Relaxed point defects in Hf3Sn7O20 (Cmmm)

Each is one defect in a periodic cell, named by the atoms that it adds and removes. Nearby atoms may have rearranged, and its site needn't be the most stable one. Unless it was free, the lattice is the bulk crystal's, which may come from another functional.

O in place of one Hf atom (Hf11O81Sn28, charge -1, atomic moments summing to 0.9 μB), loosely relaxed in r2SCAN:
120
Lattice="6.7741 -6.7604 0 -6.7741 -6.7604 0 0 0 -16.0465" pbc="T T T"
O 3.329 -8.084 -16.045
Hf -0.1 -6.763 -16.005
O -0.008 -4.585 -16.038
Hf -0.015 -10.231 -14.483
Hf -3.512 -6.763 -14.451
O 2.034 -3.324 -14.461
O 2.067 -10.157 -14.441
O -2.101 -10.147 -14.426
Hf 3.371 -6.755 -14.436
O -1.347 -6.721 -14.42
O 1.277 -6.708 -14.447
Hf -0.023 -3.37 -14.359
O -2.074 -3.33 -14.437
O -5.408 -6.812 -14.284
O 5.315 -6.796 -14.234
Sn 0.004 -13.499 -12.861
O -0.012 -11.435 -12.804
Sn -3.405 -10.112 -12.824
Sn 3.36 -10.125 -12.822
O -0.009 -8.813 -12.835
O -3.335 -8.074 -12.801
O 3.292 -8.075 -12.804
Sn -0.024 -6.778 -12.83
O -3.356 -5.413 -12.821
O 3.313 -5.408 -12.822
O -0.015 -4.68 -12.834
O -0.014 -2.067 -12.788
O -2.082 -10.144 -11.217
Sn -0.013 -10.11 -11.237
O 2.058 -10.141 -11.207
O -5.457 -6.747 -11.212
Sn -3.392 -6.734 -11.235
O -1.32 -6.732 -11.211
O 1.307 -6.73 -11.222
Sn 3.382 -6.736 -11.23
O 5.449 -6.747 -11.219
O -2.076 -3.357 -11.221
Sn -0.014 -3.359 -11.202
O 2.052 -3.362 -11.213
Sn 0.002 -13.493 -9.64
O -0.004 -11.429 -9.622
Sn -3.386 -10.124 -9.627
Sn 3.383 -10.124 -9.626
O 0 -8.812 -9.619
O -3.376 -8.059 -9.625
O 3.383 -8.057 -9.621
Sn 0.003 -6.747 -9.627
O -3.373 -5.431 -9.618
O 3.385 -5.434 -9.613
O -0.003 -4.679 -9.618
O -0.002 -2.047 -9.609
O -2.065 -10.138 -8.026
Sn 0.006 -10.13 -8.025
O 2.077 -10.13 -8.019
Sn -3.37 -6.753 -8.032
O -1.294 -6.757 -8.019
O 1.335 -6.754 -8.028
Sn 3.405 -6.754 -8.022
O -5.446 -6.743 -8.038
O 5.47 -6.749 -8.023
O -2.067 -3.364 -8.027
Sn 0.006 -3.367 -8.032
O 2.08 -3.38 -8.02
O 0.006 -11.449 -6.424
Sn -3.371 -10.142 -6.427
O 0.02 -8.834 -6.419
O -3.368 -8.076 -6.441
O 3.404 -8.066 -6.417
Sn 0.041 -6.768 -6.429
Sn -6.754 -6.749 -6.441
O 3.412 -5.453 -6.411
O -3.361 -5.444 -6.436
O 0.018 -4.694 -6.446
Sn -3.379 -3.377 -6.428
O 0.019 -2.057 -6.443
O -5.412 -6.771 -4.882
O -1.287 -6.773 -4.859
Sn 0.017 -3.38 -4.866
O -2.058 -10.16 -4.836
Sn 0.007 -10.152 -4.807
O 2.079 -10.148 -4.828
Sn -3.347 -6.766 -4.837
O 1.351 -6.761 -4.809
Sn 3.427 -6.763 -4.804
O 5.5 -6.788 -4.801
O -2.051 -3.362 -4.843
O 2.086 -3.405 -4.824
O -3.312 -8.092 -3.258
O -3.319 -5.437 -3.267
O 0.004 -4.737 -3.285
O 0.01 -2.099 -3.257
O -0.046 -11.497 -3.223
Sn -3.36 -10.139 -3.221
O 0.011 -8.843 -3.225
O 3.416 -8.077 -3.198
Sn -6.664 -6.792 -3.249
Sn -0.02 -6.817 -3.235
O 3.472 -5.463 -3.173
Sn -3.374 -3.392 -3.234
O -5.353 -6.767 -1.802
Hf -0.009 -3.493 -1.712
Hf 0.004 -10.229 -1.552
O -2.076 -10.134 -1.617
O 2.08 -10.144 -1.637
Hf -3.437 -6.759 -1.609
Hf 3.26 -6.783 -1.561
O -1.305 -6.704 -1.638
O 1.29 -6.717 -1.61
O -2.065 -3.408 -1.633
O 2.051 -3.392 -1.627
O 5.509 -7.113 -1.497
O -0.496 -0.551 -0.32
O -0.199 -1.932 -0.161
O -0.044 -11.383 -0.003
Hf -3.369 -10.129 -0.002
O -0.008 -8.786 -0.007
O -3.36 -8.081 -0.02
O 3.383 -5.451 -0.023
O -3.367 -5.443 -0.01
Hf -3.407 -3.407 -0.003

O in place of one Hf atom (Hf11O81Sn28, charge -3, atomic moments summing to 0.9 μB), loosely relaxed in r2SCAN:
120
Lattice="6.7741 -6.7604 0 -6.7741 -6.7604 0 0 0 -16.0465" pbc="T T T"
Hf -3.317 -10.121 -15.982
Hf 3.261 -10.119 -15.986
Hf 0.002 -6.795 -16.003
O 3.404 -5.444 -16.035
Hf -0.007 -0.106 -15.978
O -0.674 -11.465 -15.94
O -2.152 -10.101 -14.445
O 2.14 -10.103 -14.429
O -5.454 -6.858 -14.413
O 5.443 -6.903 -14.41
Hf -3.386 -6.762 -14.424
Hf 3.381 -6.775 -14.42
O -1.331 -6.711 -14.435
O 1.327 -6.711 -14.425
O -2.047 -3.376 -14.44
Hf -0.013 -3.422 -14.415
O 2.034 -3.372 -14.427
Sn -3.333 -10.141 -12.835
Sn 3.335 -10.14 -12.835
O -3.386 -8.067 -12.801
O 3.376 -8.067 -12.791
Sn -0.004 -6.806 -12.799
O -3.392 -5.454 -12.81
O 3.398 -5.454 -12.811
O -0.007 -4.73 -12.806
O 0 -2.079 -12.799
Sn -0.007 -0.01 -12.781
O -0.023 -11.587 -12.723
O -0.009 -8.743 -12.713
Sn -0.001 -10.166 -11.364
O 2.087 -10.155 -11.19
O -2.092 -10.147 -11.187
O 5.431 -6.853 -11.157
O -5.436 -6.847 -11.162
Sn -3.387 -6.759 -11.206
Sn 3.383 -6.755 -11.203
O -1.34 -6.685 -11.168
O 1.336 -6.681 -11.17
O -2.069 -3.388 -11.22
Sn 0 -3.398 -11.211
O 2.068 -3.391 -11.221
Sn 0 -13.507 -9.611
O -0.001 -11.453 -9.615
Sn -3.39 -10.136 -9.624
Sn 3.386 -10.136 -9.625
O 0.001 -8.839 -9.623
O -3.372 -8.071 -9.588
O 3.366 -8.071 -9.587
Sn 0 -6.79 -9.617
O -3.401 -5.443 -9.591
O 3.4 -5.442 -9.589
O 0 -4.701 -9.589
O 0.002 -2.075 -9.594
Sn 0 -10.135 -8.05
O -2.075 -10.134 -8.009
O 2.075 -10.134 -8.009
O -5.456 -6.762 -8
Sn -3.383 -6.752 -8.012
O -1.313 -6.755 -7.999
O 1.316 -6.755 -8
Sn 3.387 -6.753 -8.011
O 5.459 -6.761 -7.998
O -2.076 -3.374 -8.009
Sn 0 -3.382 -8.016
O 2.076 -3.374 -8.007
Sn 0.004 -13.506 -6.411
O 0.004 -11.442 -6.426
Sn -3.375 -10.123 -6.415
Sn 3.378 -10.123 -6.416
O 0.001 -8.832 -6.417
O -3.383 -8.056 -6.411
O 3.39 -8.055 -6.41
Sn 0.004 -6.762 -6.409
O -3.387 -5.433 -6.416
O 3.389 -5.434 -6.415
O 0.002 -4.686 -6.412
O 0 -2.057 -6.423
O -2.072 -10.125 -4.819
Sn 0.005 -10.148 -4.805
O 2.078 -10.117 -4.819
O -5.453 -6.759 -4.822
O -1.315 -6.75 -4.818
O 1.323 -6.756 -4.816
O 5.463 -6.751 -4.822
Sn -3.385 -6.736 -4.811
Sn 3.396 -6.735 -4.809
O -2.067 -3.367 -4.833
Sn 0.001 -3.356 -4.817
O 2.069 -3.36 -4.831
O -0.001 -4.69 -3.253
Sn 0.004 -13.509 -3.201
O 0.007 -11.46 -3.225
Sn -3.41 -10.113 -3.205
O -0.006 -8.811 -3.224
O -3.384 -8.053 -3.23
O 3.414 -8.045 -3.224
Sn 0.002 -6.748 -3.202
O -3.404 -5.419 -3.228
O 3.407 -5.415 -3.23
Sn -3.356 -3.351 -3.203
O -0.013 -2.05 -3.226
O -2.088 -10.094 -1.65
O 2.086 -10.065 -1.674
Hf -0.011 -10.057 -1.551
O -5.455 -6.822 -1.618
Hf -3.382 -6.736 -1.588
O -1.329 -6.684 -1.631
O 1.336 -6.667 -1.637
Hf 3.38 -6.725 -1.585
O 5.469 -6.742 -1.594
O -2.051 -3.381 -1.619
Hf -0.007 -3.421 -1.59
O 2.049 -3.377 -1.63
O 0.041 -8.71 -0.217
O 0.7 -11.555 -0.127
O -3.39 -8.046 -0.016
O 3.386 -8.045 -0.022
O -3.415 -5.444 -0.002
O 0.007 -4.684 -0.001
O 0.003 -2.092 -0.005

O in place of one Hf atom (Hf11O81Sn28, charge +1, atomic moments summing to 0.8 μB), loosely relaxed in r2SCAN:
120
Lattice="6.7741 -6.7604 0 -6.7741 -6.7604 0 0 0 -16.0465" pbc="T T T"
O 3.449 -8.085 -16.038
Hf -0.088 -6.748 -16.04
O -0.004 -4.733 -16.038
Hf -3.35 -3.421 -16.042
Hf 3.368 -3.4 -16.042
O -0.218 -11.616 -15.846
O -0.459 -12.938 -15.645
O 2.057 -10.133 -14.45
Hf 3.272 -6.752 -14.463
O 5.518 -6.387 -14.512
Hf 0.013 -3.253 -14.496
O -2.064 -10.107 -14.432
Hf -3.449 -6.78 -14.425
O -1.312 -6.826 -14.417
O 1.294 -6.825 -14.449
O -2.066 -3.395 -14.437
O 2.082 -3.375 -14.427
Hf -0.003 -9.987 -14.315
O -5.399 -6.771 -14.296
O 3.475 -8.071 -12.88
O 3.413 -5.454 -12.864
O 0.018 -4.663 -12.861
O 0.032 -11.411 -12.813
Sn -3.372 -10.139 -12.813
O 0.008 -8.764 -12.755
O -3.346 -8.087 -12.798
Sn -6.657 -6.72 -12.783
Sn -0.017 -6.687 -12.801
O -3.34 -5.446 -12.82
Sn -3.36 -3.392 -12.827
O -0.036 -2.017 -12.833
O 5.497 -6.729 -11.259
O -2.046 -10.161 -11.22
Sn 0.022 -10.146 -11.179
O 2.09 -10.123 -11.233
Sn -3.345 -6.762 -11.207
O 1.352 -6.753 -11.244
Sn 3.425 -6.766 -11.24
O -5.406 -6.75 -11.177
O -1.292 -6.74 -11.2
O -2.052 -3.382 -11.228
Sn 0.013 -3.376 -11.243
O 2.083 -3.384 -11.229
O 0.023 -11.469 -9.61
Sn -3.369 -10.154 -9.623
O 0.022 -8.827 -9.609
O -3.354 -8.088 -9.62
O 3.416 -8.08 -9.644
Sn 0.04 -6.757 -9.622
O -3.364 -5.453 -9.612
O 3.409 -5.462 -9.636
O 0.025 -4.695 -9.637
Sn -3.362 -3.39 -9.626
O 0.01 -2.077 -9.633
Sn 0.018 -0.017 -9.621
O -2.054 -10.164 -8.021
Sn 0.019 -10.153 -8.024
O 2.09 -10.15 -8.029
O -5.437 -6.787 -8.032
Sn -3.362 -6.781 -8.025
O -1.292 -6.769 -8.028
O 1.338 -6.77 -8.023
Sn 3.404 -6.778 -8.036
O 5.47 -6.781 -8.039
O -2.052 -3.393 -8.026
Sn 0.019 -3.398 -8.032
O 2.088 -3.4 -8.027
Sn 0.014 -0.032 -6.457
O 0.011 -11.48 -6.444
O 0.01 -8.838 -6.427
O -3.371 -8.105 -6.428
O 3.392 -8.104 -6.441
Sn 0.011 -6.771 -6.434
O -3.375 -5.475 -6.42
O 3.393 -5.476 -6.424
O 0.009 -4.711 -6.426
Sn -3.369 -3.41 -6.432
Sn 3.399 -3.411 -6.428
O 0.012 -2.096 -6.424
Sn 0.011 -10.168 -4.865
O -5.45 -6.786 -4.86
O 5.45 -6.784 -4.876
O -2.053 -10.17 -4.817
O 2.069 -10.163 -4.834
Sn -3.39 -6.802 -4.835
O -1.323 -6.779 -4.828
O 1.324 -6.777 -4.823
Sn 3.392 -6.812 -4.845
O -2.072 -3.409 -4.814
Sn 0.004 -3.407 -4.823
O 2.082 -3.418 -4.816
O 0.04 -11.469 -3.258
Sn -0.009 -6.741 -3.251
Sn -0.012 -0.02 -3.303
O -0.003 -8.833 -3.226
O -3.371 -8.106 -3.217
O 3.331 -8.116 -3.224
O -3.446 -5.481 -3.205
O 3.423 -5.487 -3.21
O 0 -4.709 -3.224
Sn -3.406 -3.412 -3.228
Sn 3.395 -3.402 -3.225
O -0.006 -2.061 -3.222
O 5.297 -6.507 -1.9
O -5.442 -6.636 -1.754
Hf -0.008 -10.11 -1.704
O -2.055 -10.172 -1.606
O 2.042 -10.18 -1.581
Hf -3.35 -6.807 -1.586
O -1.322 -6.795 -1.64
O 1.265 -6.801 -1.617
Hf 3.274 -6.834 -1.59
O -2.09 -3.41 -1.64
O 2.081 -3.401 -1.629
Hf -0.002 -3.34 -1.576
O -0.036 -2.108 -0.051
O -0.007 -8.924 -0.024
O -3.406 -8.093 -0.019
O -3.348 -5.473 -0.006
O 3.324 -5.467 -0.015

O in place of one Sn atom (Hf12O81Sn27, charge -2), loosely relaxed in r2SCAN:
120
Lattice="6.7741 -6.7604 0 -6.7741 -6.7604 0 0 0 -16.0465" pbc="T T T"
O -0.001 -8.805 -16.043
Hf -0.008 -6.766 -16.041
Hf 6.739 -6.726 -15.975
O 0.007 -4.644 -16.02
Hf -3.346 -3.361 -16.043
O -5.276 -6.709 -14.818
O 5.376 -6.802 -14.605
O 2.102 -10.168 -14.463
Hf -3.397 -6.747 -14.462
O 1.328 -6.707 -14.471
Hf 0.032 -3.315 -14.482
O 2.087 -3.323 -14.454
O -2.067 -10.167 -14.421
Hf 0.017 -10.247 -14.36
Hf 3.461 -6.759 -14.42
O -1.29 -6.686 -14.432
O -2.037 -3.301 -14.39
Sn 0.046 -6.728 -12.859
O 0.061 -11.38 -12.803
Sn 3.364 -10.133 -12.816
O 0.007 -8.759 -12.838
O -3.336 -8.096 -12.85
O 3.316 -8.085 -12.82
O -3.401 -5.444 -12.809
O 3.323 -5.433 -12.822
O 0.009 -4.618 -12.83
Sn 3.389 -3.399 -12.818
O 0.246 -2.019 -12.692
O -6.128 -7.34 -12.498
Sn -0.01 -10.161 -11.258
Sn -3.324 -6.795 -11.262
O -2.087 -10.129 -11.2
O 2.073 -10.119 -11.205
O -5.472 -7.133 -11.231
Sn 3.38 -6.762 -11.208
O -1.289 -6.716 -11.233
O 1.312 -6.721 -11.212
O -2.063 -3.386 -11.213
Sn 0.003 -3.425 -11.155
O 2.069 -3.399 -11.194
O 5.324 -6.766 -11.097
Sn 6.619 -6.776 -9.656
O -3.466 -5.472 -9.669
O 0.028 -11.47 -9.626
Sn 3.366 -10.143 -9.623
O -0.018 -8.85 -9.629
O -3.371 -8.079 -9.633
O 3.291 -8.091 -9.572
Sn -0.001 -6.793 -9.621
O 3.291 -5.443 -9.567
O -0.006 -4.725 -9.575
Sn 3.376 -3.397 -9.613
O -0.045 -2.102 -9.579
O -5.517 -6.783 -8.072
O -2.082 -10.154 -8.016
Sn -0.009 -10.165 -8.031
O 2.056 -10.167 -8.014
Sn -3.44 -6.763 -8.044
O -1.353 -6.759 -8.035
O 1.274 -6.78 -8
Sn 3.342 -6.767 -8.002
O 5.405 -6.76 -7.978
O -2.095 -3.414 -8.019
Sn -0.018 -3.39 -7.995
O 2.056 -3.351 -8.008
O -0.009 -11.455 -6.422
Sn 3.366 -10.144 -6.418
O -0.022 -8.837 -6.435
O -3.408 -8.066 -6.437
O 3.359 -8.079 -6.408
Sn -0.042 -6.769 -6.422
Sn 6.757 -6.758 -6.429
O -3.419 -5.454 -6.442
O 3.347 -5.442 -6.413
O -0.016 -4.695 -6.409
Sn 3.372 -3.375 -6.418
O -0.026 -2.066 -6.417
O -2.08 -10.132 -4.834
Sn -0.012 -10.133 -4.818
O 2.056 -10.142 -4.827
O -5.47 -6.755 -4.843
Sn -3.407 -6.754 -4.825
O -1.341 -6.753 -4.832
O 1.294 -6.757 -4.838
Sn 3.366 -6.754 -4.811
O 5.439 -6.749 -4.828
O -2.082 -3.377 -4.832
Sn -0.014 -3.368 -4.813
O 2.055 -3.357 -4.828
Sn -0.006 -13.493 -3.219
O 0.003 -11.43 -3.229
Sn -3.395 -10.123 -3.225
Sn 3.378 -10.128 -3.222
O 0.005 -8.802 -3.235
O -3.374 -8.067 -3.234
O 3.352 -8.072 -3.226
Sn -0.005 -6.744 -3.224
O -3.379 -5.425 -3.242
O 3.357 -5.422 -3.233
O 0.005 -4.685 -3.231
O 0.002 -2.049 -3.234
O -5.444 -6.742 -1.675
O 5.435 -6.747 -1.67
O 2.082 -10.152 -1.603
O -2.059 -10.143 -1.648
Hf 0.012 -10.101 -1.58
Hf -3.409 -6.739 -1.595
O -1.311 -6.729 -1.645
O 1.312 -6.724 -1.627
Hf 3.392 -6.74 -1.587
Hf 0.013 -3.359 -1.611
O -2.053 -3.34 -1.645
O 2.078 -3.347 -1.613
O -0.044 -11.412 -0.031
Hf -3.334 -10.129 -0.002
O -3.244 -8.076 -0.042
O 3.329 -8.072 -0.031
O -3.229 -5.407 -0.041
O 3.355 -5.421 -0.021
O -0.007 -2.062 -0.038

O in place of one Sn atom (Hf12O81Sn27, charge -4), loosely relaxed in r2SCAN:
120
Lattice="6.7741 -6.7604 0 -6.7741 -6.7604 0 0 0 -16.0465" pbc="T T T"
Hf 3.371 -10.138 -16.02
O -0.007 -8.845 -16.006
O 3.422 -8.057 -16.041
Hf 0.008 -6.788 -16.012
Hf 3.362 -3.368 -16.031
Hf -0.009 -0.02 -15.921
O -5.322 -6.658 -14.694
O 5.333 -5.833 -14.747
O -2.089 -10.119 -14.452
O -1.304 -6.75 -14.456
O 1.355 -6.764 -14.461
Hf -0.026 -10.407 -14.376
O 2.068 -10.183 -14.442
Hf -3.416 -6.734 -14.401
Hf 3.432 -6.718 -14.411
O -2.085 -3.373 -14.431
O 2.078 -3.38 -14.431
Hf -0.005 -3.334 -14.351
O 5.486 -7.244 -14.231
O 0.005 -8.832 -12.859
Sn -3.389 -10.13 -12.807
Sn 3.366 -10.126 -12.806
O -3.349 -8.081 -12.835
O 3.269 -8.083 -12.828
Sn 0.015 -6.813 -12.835
O -3.329 -5.421 -12.81
O 3.327 -5.426 -12.805
O 0.007 -4.786 -12.814
O 0.03 -2.205 -12.808
O 0.033 -11.405 -12.747
Sn 0.007 -10.162 -11.227
O -2.077 -10.128 -11.198
O 2.085 -10.134 -11.177
Sn -3.407 -6.764 -11.201
O -1.325 -6.796 -11.21
O 1.321 -6.786 -11.196
Sn 3.401 -6.776 -11.201
O -2.076 -3.377 -11.201
Sn 0.004 -3.373 -11.225
O 2.083 -3.389 -11.187
O -5.342 -6.777 -11.087
O 5.339 -6.787 -11.091
Sn -0.002 -0.007 -9.758
O -0.004 -11.438 -9.586
Sn -3.378 -10.148 -9.608
O -0.001 -8.832 -9.602
O -3.293 -8.098 -9.561
O 3.3 -8.1 -9.558
Sn -0.008 -6.77 -9.621
O -3.284 -5.435 -9.564
O 3.3 -5.436 -9.567
O -0.004 -4.707 -9.603
Sn -3.374 -3.387 -9.606
O 0.002 -2.101 -9.586
O -2.066 -10.166 -7.987
Sn 0.008 -10.153 -8.02
O 2.08 -10.166 -7.99
O -5.462 -6.768 -8.013
Sn -3.405 -6.766 -8.013
O -1.313 -6.765 -7.989
O 1.314 -6.766 -7.996
Sn 3.407 -6.764 -8.016
O 5.466 -6.766 -8.011
O -2.062 -3.367 -7.986
Sn 0.009 -3.381 -8.017
O 2.078 -3.364 -7.989
O 0.012 -11.458 -6.408
Sn -3.382 -10.139 -6.408
O 0.004 -8.841 -6.41
O -3.378 -8.073 -6.395
O 3.388 -8.073 -6.401
Sn 0.005 -6.766 -6.416
O -3.384 -5.45 -6.403
O 3.379 -5.447 -6.407
O 0.012 -4.69 -6.405
Sn -3.381 -3.381 -6.409
O 0.005 -2.076 -6.402
Sn 0.004 -0.008 -6.439
O -2.063 -10.157 -4.816
Sn 0.012 -10.164 -4.809
O 2.084 -10.144 -4.815
O -5.459 -6.762 -4.813
Sn -3.394 -6.751 -4.8
O 1.322 -6.756 -4.821
Sn 3.398 -6.75 -4.81
O -1.321 -6.745 -4.825
O 5.465 -6.745 -4.819
O -2.058 -3.391 -4.817
Sn 0.013 -3.376 -4.8
O 2.08 -3.375 -4.81
O -0.006 -8.817 -3.263
Sn -0.001 -13.512 -3.184
O 0.019 -11.449 -3.209
Sn -3.37 -10.135 -3.206
O -3.363 -8.076 -3.225
O 3.399 -8.073 -3.241
Sn -0.008 -6.763 -3.216
O -3.388 -5.433 -3.207
O 3.372 -5.432 -3.218
O 0.011 -4.705 -3.218
Sn -3.368 -3.37 -3.21
O -0.012 -2.064 -3.222
O -2.062 -10.15 -1.607
Hf 0.015 -10.069 -1.561
O 2.094 -10.065 -1.635
O -5.456 -6.81 -1.613
Hf -3.407 -6.766 -1.562
O -1.318 -6.795 -1.632
O 1.313 -6.832 -1.644
Hf 3.386 -6.764 -1.584
O 5.437 -6.759 -1.623
O -2.06 -3.353 -1.618
Hf 0 -3.394 -1.556
O 2.069 -3.331 -1.64
O 0.162 -11.44 -0.143
O 3.207 -5.423 -0.074
O -3.332 -8.078 -0.011
O -3.279 -5.418 -0.046
O 0.01 -4.722 -0.032
O 0.024 -2.101 -0.005

O in place of one Sn atom (Hf12O81Sn27, charge -1, atomic moments summing to 0.9 μB), loosely relaxed in r2SCAN:
120
Lattice="6.7741 -6.7604 0 -6.7741 -6.7604 0 0 0 -16.0465" pbc="T T T"
Hf -0.01 -13.507 -15.952
O 0.002 -8.82 -16.038
O -5.321 -6.783 -14.652
O 5.376 -6.792 -14.617
Hf -3.381 -6.743 -14.474
O 1.328 -6.689 -14.463
Hf 0.021 -3.401 -14.538
Hf 0.014 -10.255 -14.362
O -2.071 -10.157 -14.433
O 2.099 -10.158 -14.448
O -1.285 -6.677 -14.434
Hf 3.455 -6.747 -14.432
O -2.034 -3.313 -14.403
O 2.069 -3.321 -14.432
Sn 0.051 -6.733 -12.859
O 0.043 -11.386 -12.794
Sn -3.372 -10.152 -12.822
Sn 3.376 -10.123 -12.822
O 0.008 -8.763 -12.84
O -3.342 -8.084 -12.842
O 3.345 -8.074 -12.823
O -3.387 -5.436 -12.813
O 3.35 -5.429 -12.82
O 0.012 -4.599 -12.823
O 0.202 -1.95 -12.691
O 0.467 -0.559 -12.487
Sn -0.002 -10.155 -11.254
O -5.531 -7.119 -11.306
Sn -3.291 -6.777 -11.273
O -2.084 -10.115 -11.202
O 2.084 -10.111 -11.213
Sn 3.383 -6.756 -11.217
O -1.268 -6.707 -11.233
O 1.32 -6.712 -11.216
O -2.047 -3.37 -11.219
O 2.064 -3.389 -11.209
O 5.362 -6.783 -11.109
Sn 0.01 -3.449 -11.137
O -3.415 -8.061 -9.66
O -3.474 -5.467 -9.684
O 0.029 -11.477 -9.628
Sn 3.371 -10.132 -9.627
O -0.008 -8.851 -9.632
O 3.321 -8.076 -9.587
Sn 0.012 -6.798 -9.618
Sn 6.624 -6.771 -9.61
O 3.333 -5.441 -9.585
O 0 -4.729 -9.562
Sn 3.378 -3.386 -9.619
O -0.027 -2.094 -9.587
O -5.514 -6.778 -8.064
Sn -0.005 -10.163 -8.03
O 2.062 -10.157 -8.022
O -2.08 -10.137 -8.026
Sn -3.435 -6.758 -8.049
O -1.351 -6.768 -8.044
O 1.281 -6.778 -8.002
Sn 3.342 -6.761 -8.003
O 5.406 -6.761 -7.967
O -2.091 -3.409 -8.027
Sn -0.013 -3.386 -7.99
O 2.061 -3.358 -8.017
O -0.008 -11.454 -6.422
Sn 3.369 -10.141 -6.421
O -0.018 -8.838 -6.436
O -3.412 -8.064 -6.444
O 3.364 -8.075 -6.412
Sn -0.041 -6.773 -6.421
Sn 6.76 -6.756 -6.408
O -3.418 -5.451 -6.448
O 3.354 -5.44 -6.416
O -0.015 -4.7 -6.415
Sn 3.378 -3.373 -6.421
O -0.02 -2.064 -6.417
O -2.077 -10.131 -4.834
Sn -0.009 -10.133 -4.816
O 2.058 -10.14 -4.828
O -5.467 -6.753 -4.828
Sn -3.405 -6.754 -4.83
O -1.34 -6.756 -4.831
O 1.297 -6.76 -4.836
Sn 3.369 -6.753 -4.812
O 5.442 -6.748 -4.817
O -2.078 -3.379 -4.834
Sn -0.01 -3.377 -4.821
O 2.059 -3.362 -4.829
Sn -0.007 -13.494 -3.203
O 0 -11.435 -3.223
Sn -3.389 -10.125 -3.226
Sn 3.38 -10.126 -3.225
O 0 -8.81 -3.224
O -3.374 -8.069 -3.235
O 3.364 -8.07 -3.223
Sn -0.004 -6.753 -3.224
O -3.38 -5.425 -3.241
O 3.366 -5.423 -3.228
O 0.002 -4.692 -3.232
O -0.003 -2.048 -3.243
O -5.441 -6.757 -1.65
O -2.064 -10.145 -1.63
Hf 0.008 -10.122 -1.577
O 2.078 -10.147 -1.611
O 5.445 -6.757 -1.642
Hf -3.402 -6.74 -1.612
O -1.312 -6.736 -1.631
O 1.317 -6.738 -1.63
Hf 3.402 -6.739 -1.591
O -2.06 -3.349 -1.633
Hf 0.007 -3.348 -1.64
O 2.073 -3.345 -1.62
O 0.002 -11.435 -0.019
Hf -3.357 -10.126 -0.004
Hf 3.401 -10.112 -0.003
O -3.279 -8.067 -0.032
O 3.317 -8.069 -0.024
Hf 0.01 -6.799 -0.006
O -3.305 -5.415 -0.028
O 3.342 -5.415 -0.02
O 0.007 -4.669 -0.012
O 0.004 -2.08 -0.033

O in place of one Sn atom (Hf12O81Sn27, charge -3, atomic moments summing to 0.9 μB), loosely relaxed in r2SCAN:
120
Lattice="6.7741 -6.7604 0 -6.7741 -6.7604 0 0 0 -16.0465" pbc="T T T"
Hf -3.372 -10.133 -16.031
O 3.385 -8.063 -16.031
Hf -6.692 -6.768 -15.982
Hf -0.045 -6.765 -16.043
Hf -3.365 -3.388 -16.029
O -5.33 -6.725 -14.671
O 1.293 -6.757 -14.451
O 5.361 -6.047 -14.545
O -2.067 -10.172 -14.443
Hf 0.02 -10.247 -14.377
O 2.096 -10.148 -14.447
O 5.43 -7.435 -14.374
Hf -3.41 -6.758 -14.395
O -1.31 -6.757 -14.448
Hf 3.274 -6.764 -14.378
O -2.065 -3.359 -14.431
O 2.095 -3.383 -14.441
Hf 0.02 -3.322 -14.372
O 0.022 -11.366 -12.822
O 0.003 -8.791 -12.83
O -3.335 -8.093 -12.833
O 3.255 -8.09 -12.81
Sn -0.035 -6.773 -12.803
O -3.33 -5.433 -12.824
O 3.289 -5.443 -12.808
O 0.002 -4.75 -12.82
Sn -3.39 -3.382 -12.802
Sn 3.392 -3.385 -12.805
O 0.029 -2.172 -12.832
Sn 0.001 -10.179 -11.226
O -2.077 -10.145 -11.201
O 2.078 -10.15 -11.193
Sn -3.428 -6.765 -11.193
O -1.349 -6.771 -11.195
O 1.305 -6.764 -11.196
Sn 3.386 -6.769 -11.176
O -2.078 -3.373 -11.202
O 2.079 -3.382 -11.198
Sn 0.001 -3.343 -11.225
O -5.364 -6.764 -11.104
O 5.325 -6.781 -11.113
Sn 6.751 -6.762 -9.764
O -0.01 -11.436 -9.592
O -0.004 -8.83 -9.614
O -3.31 -8.097 -9.566
O 3.298 -8.1 -9.556
Sn -0.015 -6.762 -9.611
O -3.306 -5.43 -9.568
O 3.301 -5.428 -9.561
O -0.007 -4.695 -9.614
Sn -3.387 -3.387 -9.602
Sn 3.386 -3.381 -9.604
O -0.004 -2.09 -9.59
O -2.067 -10.156 -7.992
O 2.073 -10.16 -7.987
Sn 0.003 -10.147 -8.021
O -5.47 -6.76 -8.023
Sn -3.415 -6.762 -8.016
O -1.321 -6.762 -7.991
O 1.311 -6.76 -7.997
Sn 3.405 -6.761 -8.01
O 5.461 -6.762 -8.014
O -2.066 -3.365 -7.991
Sn 0.004 -3.378 -8.02
O 2.073 -3.365 -7.988
O 0.007 -11.451 -6.407
Sn -3.378 -10.137 -6.411
O 0.006 -8.834 -6.411
O -3.381 -8.071 -6.398
O 3.388 -8.073 -6.398
Sn -6.768 -6.761 -6.448
Sn 0.002 -6.761 -6.418
O -3.381 -5.447 -6.401
O 3.388 -5.445 -6.401
O 0.006 -4.687 -6.408
Sn -3.378 -3.381 -6.41
O 0.007 -2.07 -6.406
Sn 0.018 -10.152 -4.813
O -2.055 -10.144 -4.813
O 2.086 -10.14 -4.81
O -5.457 -6.757 -4.813
Sn -3.388 -6.755 -4.806
O -1.312 -6.755 -4.816
O 1.332 -6.757 -4.825
Sn 3.405 -6.756 -4.811
O 5.467 -6.755 -4.822
O -2.054 -3.377 -4.812
Sn 0.018 -3.368 -4.811
O 2.086 -3.377 -4.809
O 0.018 -11.452 -3.211
Sn -3.364 -10.14 -3.211
O 0.014 -8.816 -3.239
O -3.373 -8.079 -3.215
O 3.394 -8.072 -3.219
Sn 0.022 -6.76 -3.225
Sn 6.767 -6.754 -3.201
O -3.379 -5.433 -3.21
O 3.39 -5.439 -3.213
O 0.017 -4.702 -3.229
Sn -3.364 -3.37 -3.211
O 0.012 -2.061 -3.214
O -1.314 -6.767 -1.651
O -2.049 -10.158 -1.614
Hf 0.023 -10.103 -1.572
O 2.096 -10.112 -1.618
O -5.444 -6.767 -1.617
Hf -3.383 -6.761 -1.577
O 1.326 -6.775 -1.623
Hf 3.4 -6.759 -1.577
O 5.448 -6.755 -1.616
O -2.047 -3.353 -1.618
Hf 0.02 -3.403 -1.575
O 2.09 -3.378 -1.624
O 0.087 -11.432 -0.065
O -0.001 -8.813 -0.005
O -3.311 -8.085 -0.022
O -3.291 -5.43 -0.03
O 3.32 -5.447 -0.006
O 0.001 -4.711 -0.021
O 0.062 -2.09 -0.036
